Relaxed surfaces of CeNiC2 (Amm2)

Miller indices refer to the conventional cell with roughly a = 3.9 Å, b = 4.5 Å, c = 6.1 Å. A slab's termination, or an adsorbate's site, needn't be the most stable one. Unless it was free, the lattice is the bulk crystal's, which may come from another functional.

A (111) slab (16 C, 8 Ce and 8 Ni atoms), relaxed in r2SCAN with the first 16 atoms held:
32
Lattice="5.403 0 0 -1.5046 7.3891 0 0 0 24.7224" pbc="T T F"
Ni 4.458 0.604 10.431
Ni 3.706 4.298 10.431
Ce 1.738 2.001 10.71
Ce 0.986 5.695 10.71
C 4.466 2.504 10.845
C 3.714 6.198 10.845
C -0.364 3.458 11.65
C -1.116 7.153 11.65
Ni 1.686 0.039 13.072
Ni 0.934 3.734 13.072
Ce 4.369 1.436 13.351
Ce 3.617 5.131 13.351
C 1.694 1.939 13.486
C 0.942 5.634 13.486
C 2.267 2.894 14.291
C 1.515 6.588 14.291
Ni 1.601 1.234 8.101
Ce 4.415 2.551 8.07
Ni 0.849 4.929 8.101
Ce 3.662 6.246 8.07
C 1.608 3.173 8.306
C 0.856 6.867 8.306
C 3.212 0.359 8.948
C 2.46 4.054 8.948
Ni 3.628 3.196 15.639
Ni 2.875 6.89 15.639
Ce 1.733 0.844 16.047
Ce 0.981 4.539 16.047
C 4.454 1.382 16.053
C 3.702 5.077 16.053
C -0.251 2.403 16.51
C -1.003 6.097 16.51

A (102) slab (12 C, 6 Ce and 6 Ni atoms, net moment 0.5 μB), relaxed in r2SCAN with the first 8 atoms held:
24
Lattice="4.5057 0 0 -2.2529 4.9109 0 0 0 28.4008" pbc="T T F"
C 1.566 3.144 12.555
C 2.94 3.144 12.555
Ce 2.253 0.515 12.776
Ni 0 2.434 13.463
C 0.687 1.282 14.937
C 3.819 1.282 14.937
Ce 2.253 3.565 15.158
Ni 2.253 0.573 15.846
C -0.653 1.999 7.942
C 0.653 1.999 7.942
Ce 2.253 4.229 7.991
Ni 2.253 1.24 8.664
C 1.565 0.053 10.116
C 2.941 0.053 10.116
Ce 0 2.356 10.458
Ni 2.253 4.259 11.043
C -0.679 4.416 17.393
C 0.679 4.416 17.393
Ce 0 1.745 17.472
Ni 2.253 3.76 18.292
C 1.596 2.464 19.758
C 2.909 2.464 19.758
Ni 0 1.574 19.949
Ce 0 4.648 20.059

A (100) slab (12 C, 6 Ce and 6 Ni atoms, net moment 4.2 μB), relaxed in r2SCAN with the first 8 atoms held:
24
Lattice="4.5057 0 0 0 6.0466 0 0 0 25.255" pbc="T T F"
Ce 0 -0.001 11.66
Ce 2.253 3.023 11.66
Ni 2.253 0.639 13.595
C 0.687 1.791 13.595
C 3.819 1.791 13.595
Ni 0 3.662 13.595
C 1.566 4.815 13.595
C 2.94 4.815 13.595
Ce 2.253 2.993 7.872
Ce 0 6.019 7.862
Ni 2.253 0.603 9.722
C 0.696 1.76 9.655
C 3.81 1.76 9.655
Ni 0 3.624 9.716
C 1.556 4.788 9.674
C 2.95 4.788 9.674
Ce 2.253 3.007 15.589
Ce 0 6.028 15.592
Ni 2.253 0.729 17.296
C 0.658 1.881 17.293
C 3.848 1.881 17.293
Ni 0 3.752 17.297
C 1.595 4.904 17.293
C 2.911 4.904 17.293

A (211) slab (28 C, 14 Ce and 14 Ni atoms), relaxed in r2SCAN with the first 20 atoms held:
56
Lattice="7.5407 0 0 -1.6142 8.197 0 0 0 27.2748" pbc="T T F"
Ni 0.298 6.712 11.874
Ni 4.068 6.712 11.874
C 2.208 7.212 12.142
C 5.979 7.212 12.142
C 1.387 8.183 12.662
C 5.158 8.183 12.662
Ce 2.157 4.543 12.907
Ce 5.927 4.543 12.907
Ni 2.99 1.7 13.58
Ni 6.761 1.7 13.58
C 1.13 2.2 13.847
C 4.9 2.2 13.847
C 0.309 3.171 14.368
C 4.08 3.171 14.368
Ce -0.536 7.728 14.613
Ce 3.235 7.728 14.613
Ni 0.298 4.885 15.286
Ni 4.068 4.885 15.286
C 2.208 5.385 15.553
C 5.979 5.385 15.553
Ce 1.088 2.947 7.96
Ce 4.848 2.954 7.956
Ni 1.8 0.286 8.846
Ni 5.572 0.279 8.848
C -0.1 0.72 8.884
C 3.671 0.712 8.887
C 2.97 1.891 9.185
C 6.732 1.895 9.176
Ce 2.165 6.364 9.466
Ce 5.935 6.37 9.466
Ni 3.013 3.541 10.205
Ni 6.783 3.548 10.196
C 1.142 4.056 10.383
C 4.909 4.062 10.375
C 0.33 4.995 10.993
C 4.093 4.994 10.996
Ce 1.051 1.36 11.242
Ce 4.824 1.36 11.242
C 1.373 6.334 16.062
C 5.144 6.334 16.062
Ce 2.167 2.73 16.36
Ce 5.937 2.73 16.361
Ni 1.339 8.08 16.935
Ni 5.109 8.08 16.934
C 1.079 0.398 17.194
C 4.849 0.398 17.193
C 0.279 1.354 17.648
C 4.05 1.354 17.648
Ce -0.515 6.014 18.086
Ce 3.255 6.014 18.086
Ni 0.235 3.089 18.505
Ni 4.005 3.089 18.505
C 2.185 3.653 18.764
C 5.955 3.653 18.764
C 1.33 4.624 18.966
C 5.101 4.624 18.966
